Relaxed structures from a DFT study of an O vacancy near the interface of amorphous SiO2 on amorphous InGaZnO4 (model 2)

They can include metastable forms and reference structures, such as a clean host or a free molecule. Learned potentials proposed many of the starting structures, and made any amorphous part.

A periodic cell (Ga40In40O299Si70Zn40), relaxed in HSE06:
489
Lattice="11 11 0 -11 11 0 0 0 26.7144" pbc="T T T"
In -2.661 5.669 0.036
In -2.65 16.657 0.04
O -7.445 9.082 0.116
In 0.026 9.051 0.076
O -4.044 12.384 0.121
O 6.961 12.382 0.113
In 0.006 20.048 0.082
Zn -1.979 12.146 0.204
Zn 9.025 12.147 0.201
O -3.758 3.873 0.512
O -3.755 14.868 0.514
Zn -0.285 3.517 0.623
Zn -0.286 14.518 0.62
O -4.265 6.861 0.734
O 6.753 6.824 0.776
O -4.159 9.43 0.919
O 6.821 9.4 0.913
Zn -5.112 11.084 0.943
Zn 5.891 11.065 0.904
O -1.227 10.563 0.986
O 9.754 10.559 0.989
Ga -8.439 10.545 1.107
Ga 2.578 10.558 1.069
Zn 2.74 7.625 1.169
Zn 2.702 18.591 1.223
O -1.176 7.884 1.367
O -1.18 18.88 1.383
O -1.498 2.397 1.743
Zn 2.345 2.591 1.736
O 3.999 6.316 1.707
O -1.496 13.397 1.742
Zn 2.341 13.599 1.726
O 3.997 17.281 1.712
O 1.539 9.183 1.778
O -6.756 11.032 1.806
O 4.257 11.007 1.787
O 1.489 20.187 1.806
O 0.985 4.088 2.034
O -1.946 5.336 2.048
O 0.983 15.09 2.032
O 1.659 11.872 2.134
O -1.935 16.326 2.056
O -9.353 11.874 2.155
Zn -0.266 6.532 2.335
In -2.462 9.243 2.275
In 8.527 9.239 2.281
Zn -0.259 17.527 2.338
Zn -0.436 0.763 2.43
Zn -0.426 11.767 2.42
In -3.092 3.431 2.59
In -5.242 6.672 2.597
In 5.757 6.671 2.621
In -3.09 14.427 2.594
O 1.513 6.851 2.931
O 1.522 17.846 2.94
O -7.464 14.384 2.954
O 3.524 14.369 2.967
In 2.871 5.3 3.182
In 2.881 16.289 3.207
O -4.391 13.031 3.394
O 6.61 13.035 3.394
O 7.49 7.65 3.468
O -3.514 7.651 3.453
Ga -6.436 10.285 3.489
Ga 4.572 10.281 3.48
O -2.066 10.833 3.536
O 8.934 10.831 3.537
O -4.232 5.082 3.641
Ga 1.664 8.598 3.614
Ga 1.646 19.601 3.633
O -7.46 8.78 3.738
O 3.555 8.773 3.735
O -4.227 16.078 3.651
In 0.098 3.639 3.846
Ga -2.494 5.988 3.799
O -4.641 10.206 3.781
O 6.366 10.203 3.778
In 0.1 14.639 3.844
Ga -2.489 16.984 3.802
Zn -6.194 13.425 4.017
Zn 4.81 13.422 4.02
O 0.159 1.658 4.222
Zn 1.923 11.825 4.241
O 0.175 12.656 4.211
Zn -9.087 11.834 4.27
O -1.843 4.058 4.371
O 4.454 6.277 4.423
O -0.911 6.692 4.403
Ga -3.636 11.678 4.427
Ga 7.365 11.679 4.421
O -1.838 15.051 4.377
O 4.456 17.286 4.425
O -0.904 17.685 4.408
O -7.137 11.648 4.513
O 3.865 11.642 4.5
O 0.934 10.014 4.59
O 0.925 21.019 4.612
O 1.554 4.672 5.085
Zn -4.111 8.692 5.12
Zn 6.887 8.694 5.128
Zn -0.902 11.126 5.133
Zn 10.089 11.118 5.143
O 1.558 15.666 5.09
Ga -5.255 16.154 5.333
Ga 5.745 16.16 5.327
Ga -7.28 7.737 5.466
Ga 3.724 7.734 5.466
O 1.795 7.797 5.541
O 1.79 18.797 5.546
O -2.374 12.349 5.649
O 8.618 12.349 5.649
O -6.431 14.676 5.589
O 4.569 14.682 5.587
O -5.965 9.026 5.982
O 5.035 9.026 5.986
Ga 2.777 3.651 6.138
In 0.256 6.365 6.108
O -4.361 6.733 6.138
O 6.637 6.728 6.143
O -2.69 9.575 6.109
O 8.313 9.577 6.11
Ga 2.78 14.645 6.145
In 0.257 17.361 6.116
O -4.827 11.973 6.26
O 6.16 11.978 6.261
O -8.657 12.846 6.269
O 2.365 12.836 6.285
In -1.991 3.252 6.386
O -3.953 4.232 6.406
Ga 1.104 9.497 6.446
In -1.982 14.249 6.393
O -3.948 15.228 6.409
In -6.682 11.076 6.527
In 4.303 11.087 6.526
Ga 1.098 20.501 6.461
O 0.014 10.994 6.896
O 0.003 21.994 6.911
O 3.953 6.701 7.041
O 3.952 17.707 7.045
O -1.453 5.321 7.084
O -1.45 16.316 7.092
Ga -3.264 5.801 7.321
O -8.302 9.901 7.267
O 2.697 9.9 7.267
Zn -3.138 11.39 7.287
Zn 7.849 11.392 7.287
Zn -4.835 13.697 7.282
Zn 6.155 13.703 7.283
Ga -3.261 16.798 7.323
Ga 0.881 1.518 7.399
O -0.145 3.033 7.377
O -0.128 8.346 7.435
Ga 0.892 12.511 7.405
O -0.131 14.03 7.377
O -0.128 19.345 7.443
Zn 5.553 7.75 7.505
Zn -5.443 7.753 7.502
Ga -1.95 8.843 7.58
Ga -1.95 19.844 7.582
O 2.814 4.14 7.896
O 2.815 15.142 7.901
O -2.948 13.281 8.138
O 8.041 13.285 8.131
O 1.043 6.109 8.165
O 1.045 17.108 8.173
O -2.789 7.4 8.341
O -2.785 18.398 8.341
Ga 2.948 5.976 8.369
Ga 2.951 16.977 8.373
Zn -0.085 4.546 8.598
O -6.596 11.628 8.598
O 4.402 11.625 8.605
Zn -0.079 15.539 8.605
O -2.63 10.122 8.789
O 8.364 10.122 8.789
Zn -7.68 13.525 8.874
Zn 3.317 13.531 8.887
O -5.596 14.081 9.01
O 5.395 14.083 9.015
O -3.834 5.275 9.065
O 5.413 8.742 9.073
O -5.584 8.754 9.065
O -9.365 12.48 9.078
O 1.635 12.482 9.09
O -3.83 16.272 9.066
Ga 0.638 7.833 9.223
In -7.462 9.713 9.176
In 3.54 9.711 9.176
Ga 0.638 18.83 9.23
O 2.546 7.749 9.543
O 2.546 18.753 9.552
Ga -2.411 2.709 9.811
O 4.149 5.771 9.816
Ga -2.319 6.203 9.823
Ga -2.405 13.705 9.821
O 4.147 16.775 9.821
Ga -2.316 17.199 9.824
Ga -5.362 15.668 9.917
Ga 5.635 15.671 9.921
O 0.479 9.585 10.041
Zn -1.189 10.582 10.039
Zn 9.812 10.583 10.033
O 0.477 20.581 10.045
O -1.528 4.402 10.126
O -1.523 15.399 10.134
O -1.059 1.518 10.18
O -0.705 7.097 10.23
O -1.053 12.516 10.199
O -0.703 18.092 10.236
In -3.979 8.986 10.301
In 7.026 8.988 10.296
In -5.718 12.366 10.406
In 5.275 12.363 10.412
Ga 0.672 1.992 10.527
Ga 0.679 12.994 10.546
O -7.305 13.643 10.848
O 1.027 3.786 10.9
O 3.695 13.647 10.865
O 1.033 14.789 10.913
Ga 3.665 7.071 11.146
O -7.544 10.559 11.06
O 3.46 10.553 11.065
O -3.654 13.164 11.111
O 7.345 13.17 11.103
O -3.157 7.153 11.181
Ga 3.664 18.078 11.15
O -3.159 18.153 11.177
O -4.923 10.656 11.301
O 6.082 10.653 11.294
O -2.306 9.752 11.533
O 8.702 9.751 11.531
Ga 2.728 3.888 11.682
In -9.459 10.1 11.745
In 1.541 10.101 11.744
Ga 2.731 14.895 11.702
O -5.082 15.755 11.743
O 5.913 15.766 11.748
Zn -0.446 4.671 11.911
O -5.742 7.871 11.891
O 5.251 7.862 11.903
Zn -0.437 15.676 11.924
O 0.895 1.088 12.102
O 0.915 12.096 12.122
O 2.975 5.657 12.249
In -1.379 18.957 12.249
In -1.378 7.959 12.25
O 2.657 8.244 12.272
O 2.976 16.67 12.257
O 2.668 19.255 12.285
In -3.396 11.413 12.449
In 7.609 11.417 12.435
Zn -4.096 14.397 12.688
Zn 6.902 14.402 12.679
O -0.271 6.311 12.828
In -4.347 6.437 12.777
In -6.639 9.647 12.751
In 4.352 9.634 12.762
O -0.264 17.317 12.838
In -4.347 17.429 12.769
Zn 1.43 7.014 13.158
Zn 1.424 18.049 13.187
O 0.266 9.065 13.287
O 0.273 20.056 13.301
O 2.607 3.386 13.45
O -4.83 12.835 13.504
O 6.178 12.832 13.487
O 2.6 14.417 13.476
O -0.68 3.46 13.617
O -2.944 4.732 13.563
O -0.668 14.464 13.637
O -2.935 15.727 13.563
O -2.875 7.589 13.837
O -8.593 10.478 13.798
O 2.418 10.452 13.802
O -2.879 18.586 13.827
In 0.932 2.105 13.876
O -2.048 11.687 13.87
O 8.942 11.695 13.867
In 0.945 13.112 13.902
O -5.439 10.475 14.179
O 5.555 10.479 14.179
In 3.452 5.05 14.273
In 3.447 16.095 14.283
O -5.746 6.229 14.431
O 5.261 6.178 14.422
Si 1.106 9.832 14.478
Si 1.104 20.849 14.483
Si -1.843 4.087 14.589
Si -1.84 15.088 14.6
Si -5.405 11.98 14.765
Si 5.596 11.988 14.75
O 2.138 6.465 15.043
O 0.148 11.044 15.007
O -10.87 11.052 15.002
O 2.145 17.509 15.079
Si -1.49 10.96 15.162
Si 9.493 10.963 15.158
O 4.154 12.558 15.231
O -6.85 12.526 15.265
O -2.702 3.011 15.447
Si -2.861 8.097 15.371
O -2.046 9.473 15.364
O 8.933 9.477 15.354
O -2.703 14.008 15.449
Si -2.877 19.097 15.359
O 3.992 8.187 15.613
O 1.61 2.431 15.723
Si -5.725 7.235 15.735
Si 5.27 7.197 15.715
O -7.001 8.228 15.663
O 1.403 8.87 15.734
O -1.156 5 15.763
O -4.422 8.145 15.823
O 6.558 8.127 15.802
O 1.63 13.427 15.752
O -1.167 16.004 15.781
O 1.41 19.913 15.756
Si 2.483 7.718 16.022
O -4.406 12.121 16.048
O 6.583 12.133 16.041
Si 3.157 13.415 16.143
Si 2.486 18.762 16.064
O 3.82 3.959 16.183
Si -7.875 13.379 16.153
O 3.836 15.002 16.17
O -2.162 7.21 16.504
O -1.82 11.767 16.511
O 9.161 11.764 16.511
Si -3.025 12.833 16.501
Si 7.964 12.84 16.499
O -2.187 18.214 16.499
O -5.926 6.217 16.976
O 5.071 6.184 16.962
Si -1.627 5.816 17.084
Si -1.656 16.826 17.093
Si 4.622 4.71 17.436
Si 4.626 15.742 17.44
O 2.497 7.408 17.589
O 2.469 18.48 17.638
O -7.903 12.892 17.68
O 3.207 12.967 17.68
O -5.115 14.838 17.835
O 5.892 14.872 17.835
O -2.794 5.046 17.89
O -2.825 16.047 17.89
O -3.047 13.398 18.013
O 7.938 13.404 18.011
O -0.486 6.151 18.179
O -0.541 17.184 18.205
O 0.671 0.757 18.482
Si -3.634 3.82 18.503
O 0.882 11.718 18.517
Si -3.64 14.805 18.504
O 3.642 4.801 18.685
O 3.64 15.836 18.686
Si -9.038 12.734 18.812
Si 2.118 12.756 18.842
Si 2.555 7.878 19.132
Si 2.492 18.91 19.195
O 1.385 3.167 19.276
O 2.971 9.429 19.278
O 1.461 14.154 19.313
O -8.097 9.45 19.424
O -0.936 9.728 19.364
O 9.761 9.778 19.362
Si 10.789 11.028 19.649
Si -0.148 6.522 19.724
Si 0.046 10.992 19.71
O 1.127 7.504 19.757
Si -0.227 17.562 19.754
O 1.046 18.546 19.79
O 3.632 7.041 19.982
O -8.162 12.051 19.993
O 3.053 12.055 19.972
O 3.577 18.061 20.018
O -3.683 3.886 20.107
O -3.683 14.863 20.108
Si 3.787 5.453 20.166
Si 3.778 16.48 20.172
O -1.119 1.12 20.446
O -0.916 12.084 20.441
O 0.125 5.126 20.51
O -1.283 7.396 20.492
Si 2.778 10.54 20.458
Si -8.489 10.57 20.535
O 0.107 16.145 20.498
O -1.397 18.434 20.498
Si 1.256 3.975 20.671
Si -1.614 8.97 20.669
O -10.084 10.476 20.691
Si 1.257 15.006 20.675
Si -1.825 19.994 20.708
O 5.241 5.275 20.772
O 1.192 10.499 20.781
O 5.24 16.306 20.761
O 2.644 4.736 21.043
O -3.213 9.068 20.973
O 7.576 9.102 21.097
O 2.638 15.769 21.057
Si -4.515 15.458 21.364
Si 6.482 15.488 21.357
O 3.77 10.238 21.67
O 0.976 2.857 21.801
O 0.979 13.898 21.812
O -1.087 9.956 21.906
O 9.756 9.964 21.926
O -7.782 10.404 21.947
O -3.144 11.53 21.91
Si -1.523 11.566 21.855
Si 9.362 11.581 21.891
O 7.747 11.576 22.032
O -3.621 5.497 22.205
Si -3.702 10.016 22.224
O -5.126 14.26 22.248
O 5.873 14.292 22.243
O -3.617 16.468 22.21
O -5.294 9.899 22.273
Si 7.101 10.085 22.362
Si 4.82 10.513 22.866
O -0.954 1.511 23.013
Si -6.568 10.593 22.971
O -0.935 12.524 23.005
Si 0.468 2.268 23.205
Si 0.48 13.292 23.209
O -6.149 12.108 23.308
O 4.942 12.079 23.271
O -1.372 4.979 23.402
O -2.154 7.394 23.375
O -1.347 16.029 23.396
O -2.218 18.418 23.372
Si -2.727 5.876 23.492
Si -2.732 16.878 23.495
Si -5.701 13.62 23.591
Si 5.33 13.606 23.576
O -3.134 9.712 23.719
O 7.755 9.709 23.821
O -9.594 12.23 24.039
O 1.418 12.251 24.033
O 0.489 3.493 24.239
O 4.17 9.78 24.154
O 3.963 14.298 24.161
O -7.045 14.357 24.169
O 0.942 6.013 24.282
O -7.034 9.906 24.342
O 0.487 14.509 24.251
O 0.965 17.027 24.285
Si -2.103 8.649 24.397
Si -2.153 19.651 24.42
Si -0.217 4.901 24.501
Si -0.203 15.926 24.504
O 3.235 7.347 24.731
O -4.553 13.764 24.734
O 6.468 13.778 24.729
O 3.251 18.366 24.785
O -3.471 5.613 24.869
O -0.677 9.165 24.863
O -3.463 16.58 24.871
O -0.725 20.179 24.871
Si 4.083 8.627 25.273
Si 2.083 6.392 25.361
Si -6.957 8.666 25.359
Si 2.098 17.391 25.381
O 5.623 8.174 25.482
O -5.382 8.308 25.469
Si 1.223 1.288 25.663
Si 3.473 3.534 25.698
Si 1.22 12.299 25.655
Si 3.483 14.517 25.686
O -2.805 8.139 25.797
O -2.801 19.084 25.828
O 2.793 4.983 25.887
O 2.816 15.974 25.868
O -0.778 4.916 26.042
O -0.765 15.931 26.044
O -0.198 1.844 26.192
O 1.553 10.841 26.249
O -0.202 12.849 26.185
O 2.383 2.396 26.252
O -9.444 10.833 26.268
O 2.381 13.398 26.254
Si 6.363 13.844 26.347
Si -4.644 13.844 26.353
O 1.36 7.177 26.568
Si -4.222 8.211 26.554
Si 6.774 8.158 26.576
O -6.236 14.168 26.648
O 4.771 14.154 26.641
O 1.351 18.158 26.586
O 3.564 9.127 26.71
